Relaxed surfaces of Te5Sr3Ca4Sb4Cd4 (R-3m)

Miller indices refer to the conventional cell with roughly a = 4.6 Å, c = 101.7 Å. A slab's termination, or an adsorbate's site, needn't be the most stable one. Unless it was free, the lattice is the bulk crystal's, which may come from another functional.

A (1 0 -1 16) slab (12 Ca, 12 Cd, 12 Sb, 9 Sr and 15 Te atoms), relaxed in r2SCAN+rVV10:
60
Lattice="4.6405 0 0 0 40.1847 0 0 0 24.4667" pbc="T T F"
Sb 2.32 11.813 8.095
Cd 0 10.25 8.238
Sb 0 34.266 8.245
Cd 2.32 32.702 8.391
Ca 0 14.035 8.633
Te 2.32 16.196 8.612
Te 2.32 20.899 8.722
Sr 0 18.535 8.759
Ca 2.32 36.485 8.781
Te 0 38.648 8.758
Sr 2.32 0.798 8.908
Te 0 3.175 8.889
Sb 0 7.544 9.014
Sr 0 23.244 8.984
Te 2.32 25.624 9.023
Ca 2.32 5.32 9.216
Sb 2.32 29.995 9.157
Ca 0 27.767 9.358
Cd 2.32 8.947 9.91
Cd 0 31.392 10.06
Cd 2.32 12.257 10.934
Cd 0 34.71 11.086
Sb 0 13.798 11.728
Ca 2.32 16.06 11.868
Sb 2.32 36.252 11.875
Te 0 18.291 12.004
Ca 0 38.513 12.017
Te 2.32 0.561 12.148
Sr 2.32 20.671 12.086
Sr 0 2.944 12.233
Te 0 23.036 12.233
Te 2.32 5.327 12.319
Sr 2.32 25.402 12.381
Ca 0 7.56 12.45
Te 0 27.782 12.463
Sb 2.32 9.82 12.592
Ca 2.32 30.013 12.599
Sb 0 32.275 12.739
Cd 0 11.363 13.381
Cd 2.32 33.815 13.532
Cd 0 14.68 14.406
Cd 2.32 37.126 14.556
Ca 0 18.305 15.108
Ca 2.32 0.568 15.251
Sb 2.32 16.077 15.31
Te 2.32 20.449 15.443
Sr 0 22.829 15.482
Sb 0 38.528 15.452
Te 0 2.713 15.578
Sr 2.32 5.09 15.559
Te 0 7.424 15.708
Ca 2.32 9.588 15.686
Te 2.32 25.174 15.745
Sr 0 27.538 15.708
Ca 0 32.038 15.834
Te 2.32 29.876 15.855
Cd 2.32 13.37 16.076
Sb 0 11.807 16.221
Cd 0 35.823 16.229
Sb 2.32 34.259 16.372

A (0001) slab (4 Ca, 4 Cd, 4 Sb, 3 Sr and 5 Te atoms), relaxed in r2SCAN+rVV10 with the first 14 atoms held:
20
Lattice="4.6405 0 0 -2.3203 4.0188 0 0 0 47.4386" pbc="T T F"
Te 0 0 12.287
Sr 0 2.679 14.247
Te 2.32 1.34 16.206
Ca 0 0 17.97
Sb 0 2.679 19.776
Cd 2.32 1.34 20.793
Cd 0 2.679 22.746
Sb 2.32 1.34 23.764
Ca 0 0 25.569
Te 0 2.679 27.333
Sr 2.32 1.34 29.292
Te 0 0 31.242
Sr 0 2.679 33.193
Te 2.32 1.34 35.152
Cd 0 0 7.997
Sb 0 2.679 8.592
Ca 2.32 1.34 10.527
Ca 0 0 36.914
Sb 0 2.679 38.849
Cd 2.32 1.34 39.445

A (1 0 -1 22) slab (16 Ca, 16 Cd, 16 Sb, 12 Sr and 20 Te atoms), relaxed in r2SCAN+rVV10:
80
Lattice="4.6405 0 0 0 44.9885 0 0 0 26.2102" pbc="T T F"
Sb 0 11.926 7.506
Sb 0 32.068 7.725
Te 0 7.525 7.993
Ca 2.32 9.74 8.015
Cd 2.32 13.208 8.204
Sr 2.32 5.206 8.341
Te 0 27.675 8.277
Ca 2.32 29.896 8.253
Cd 2.32 33.356 8.419
Te 0 2.829 8.454
Sr 2.32 25.396 8.701
Te 0 23.037 8.833
Sr 2.32 0.555 8.911
Sb 0 18.66 8.919
Te 0 43.189 9.039
Sb 0 38.811 9.127
Cd 2.32 17.137 9.221
Ca 2.32 20.941 9.159
Cd 2.32 37.287 9.428
Ca 2.32 41.091 9.369
Sb 2.32 14.696 10.663
Ca 0 12.312 10.774
Sb 2.32 34.847 10.871
Ca 0 32.463 10.993
Te 2.32 10.181 11.141
Cd 0 16.273 11.13
Sr 0 7.82 11.303
Cd 0 36.425 11.338
Te 2.32 30.324 11.365
Te 2.32 5.478 11.596
Sr 0 27.965 11.579
Cd 0 19.498 11.699
Sr 0 3.135 11.791
Cd 0 39.65 11.909
Ca 0 23.41 12.026
Te 2.32 25.603 11.99
Te 2.32 0.767 12.196
Ca 0 43.563 12.237
Sb 2.32 21.119 12.261
Sb 2.32 41.27 12.468
Sb 0 17.348 13.742
Sb 0 37.499 13.949
Te 0 12.862 14.014
Ca 2.32 15.055 13.974
Te 0 33.015 14.22
Ca 2.32 35.208 14.184
Cd 2.32 18.968 14.302
Sr 2.32 10.495 14.419
Cd 2.32 39.12 14.512
Te 0 8.151 14.614
Sr 2.32 30.652 14.631
Te 0 28.294 14.845
Sr 2.32 5.809 14.907
Cd 2.32 22.193 14.872
Te 0 3.449 15.07
Cd 2.32 42.345 15.08
Ca 2.32 26.155 15.217
Sb 0 23.771 15.34
Ca 2.32 1.318 15.437
Sb 0 43.922 15.547
Ca 0 17.527 16.841
Cd 0 21.33 16.782
Cd 0 41.481 16.989
Sb 2.32 19.806 17.083
Ca 0 37.677 17.051
Te 2.32 15.429 17.171
Sr 0 13.075 17.299
Sb 2.32 39.958 17.291
Te 2.32 35.581 17.377
Sr 0 33.222 17.51
Te 2.32 10.8 17.756
Cd 0 25.262 17.792
Sr 0 8.423 17.869
Te 2.32 30.943 17.933
Cd 0 0.421 18.006
Ca 0 28.722 17.957
Ca 0 3.889 18.195
Te 2.32 6.104 18.217
Sb 2.32 26.549 18.485
Sb 2.32 1.703 18.704

A (1 0 -1 10) slab (24 Ca, 24 Cd, 24 Sb, 18 Sr and 30 Te atoms), relaxed in r2SCAN+rVV10 with the first 44 atoms held:
120
Lattice="9.2811 0 0 0 36.5357 0 0 0 26.6168" pbc="T T F"
Te 2.32 1.474 11.439
Te 6.961 1.474 11.439
Sr 0 19.741 11.439
Sr 4.641 19.741 11.439
Sr 0 3.779 11.97
Sr 4.641 3.779 11.97
Te 2.32 22.056 11.967
Te 6.961 22.056 11.967
Cd 2.32 29.122 12.062
Cd 6.961 29.122 12.062
Te 2.32 6.093 12.498
Te 6.961 6.093 12.498
Cd 2.32 13.159 12.593
Cd 6.961 13.159 12.593
Ca 0 24.188 12.566
Ca 4.641 24.188 12.566
Sb 0 30.56 12.935
Sb 4.641 30.56 12.935
Ca 0 8.225 13.098
Ca 4.641 8.225 13.098
Sb 2.32 26.359 13.151
Sb 6.961 26.359 13.151
Sb 0 14.598 13.466
Sb 4.641 14.598 13.466
Ca 2.32 32.731 13.519
Ca 6.961 32.731 13.519
Sb 2.32 10.396 13.682
Sb 6.961 10.396 13.682
Cd 0 27.797 14.024
Cd 4.641 27.797 14.024
Ca 2.32 16.769 14.05
Ca 6.961 16.769 14.05
Te 0 34.863 14.119
Te 4.641 34.863 14.119
Sr 2.32 0.641 14.647
Sr 6.961 0.641 14.647
Cd 0 11.834 14.555
Cd 4.641 11.834 14.555
Te 0 18.901 14.65
Te 4.641 18.901 14.65
Te 0 2.947 15.178
Te 4.641 2.947 15.178
Sr 2.32 21.215 15.178
Sr 6.961 21.215 15.178
Te 0.006 0.303 7.566
Sr 2.318 18.751 7.862
Te 0.005 20.712 8.247
Te 4.636 20.708 8.239
Sr 2.102 2.49 8.339
Sr 7.179 2.48 8.338
Te 4.646 4.573 8.68
Te 9.274 4.84 8.772
Ca 6.957 22.639 8.911
Ca 2.324 22.713 8.93
Cd 4.646 27.667 8.938
Cd 9.277 27.666 8.92
Sb 4.65 24.888 9.222
Sb 9.271 24.887 9.187
Sb 2.318 29.2 9.163
Sb 6.964 29.212 9.162
Cd 0.037 11.677 9.428
Cd 4.604 11.699 9.426
Ca 2.37 6.751 9.496
Ca 6.909 6.766 9.474
Sb 4.642 8.922 9.712
Sb 9.279 8.899 9.696
Sb 6.964 13.168 9.66
Sb 2.316 13.265 9.663
Ca 0.001 31.309 9.923
Ca 4.64 31.283 9.923
Cd 2.312 26.089 10.33
Cd 6.97 26.089 10.338
Te 2.346 33.399 10.382
Te 6.935 33.398 10.38
Ca 4.729 15.276 10.496
Ca 9.192 15.275 10.497
Sr -0.001 35.688 10.612
Te 2.32 17.387 10.779
Cd 2.307 10.087 10.89
Cd 6.974 10.143 10.873
Te 6.962 17.416 10.92
Sr 4.642 35.597 10.999
Sr 6.959 5.36 15.618
Te 9.28 23.54 15.698
Cd 0.015 30.821 15.744
Cd 4.629 30.859 15.727
Te 4.641 23.569 15.837
Sr 2.321 5.269 16.002
Ca 2.23 25.68 16.12
Ca 7.051 25.682 16.12
Te 4.666 7.559 16.237
Te 9.255 7.557 16.233
Cd 4.649 14.868 16.287
Cd 9.272 14.869 16.279
Ca 2.32 9.646 16.695
Ca 6.961 9.675 16.692
Sb 6.96 32.034 16.904
Sb 2.325 32.057 16.92
Sb 4.637 27.685 16.957
Sb 0.004 27.795 16.954
Ca 4.692 34.196 17.147
Ca 9.232 34.198 17.117
Cd 2.362 29.279 17.19
Cd 6.921 29.257 17.191
Sb 2.311 16.075 17.391
Sb 6.97 16.063 17.434
Sb 0.006 11.744 17.456
Sb 4.634 11.756 17.453
Cd 2.315 13.298 17.68
Cd 6.966 13.282 17.696
Ca 4.638 18.244 17.687
Ca 0.003 18.317 17.706
Te 2.324 36.116 17.845
Te 6.957 36.383 17.937
Sr 0.217 1.932 18.278
Sr 4.422 1.939 18.278
Te 2.325 20.248 18.378
Te 6.956 20.245 18.37
Sr 4.642 22.206 18.754
Te 2.315 4.118 19.049
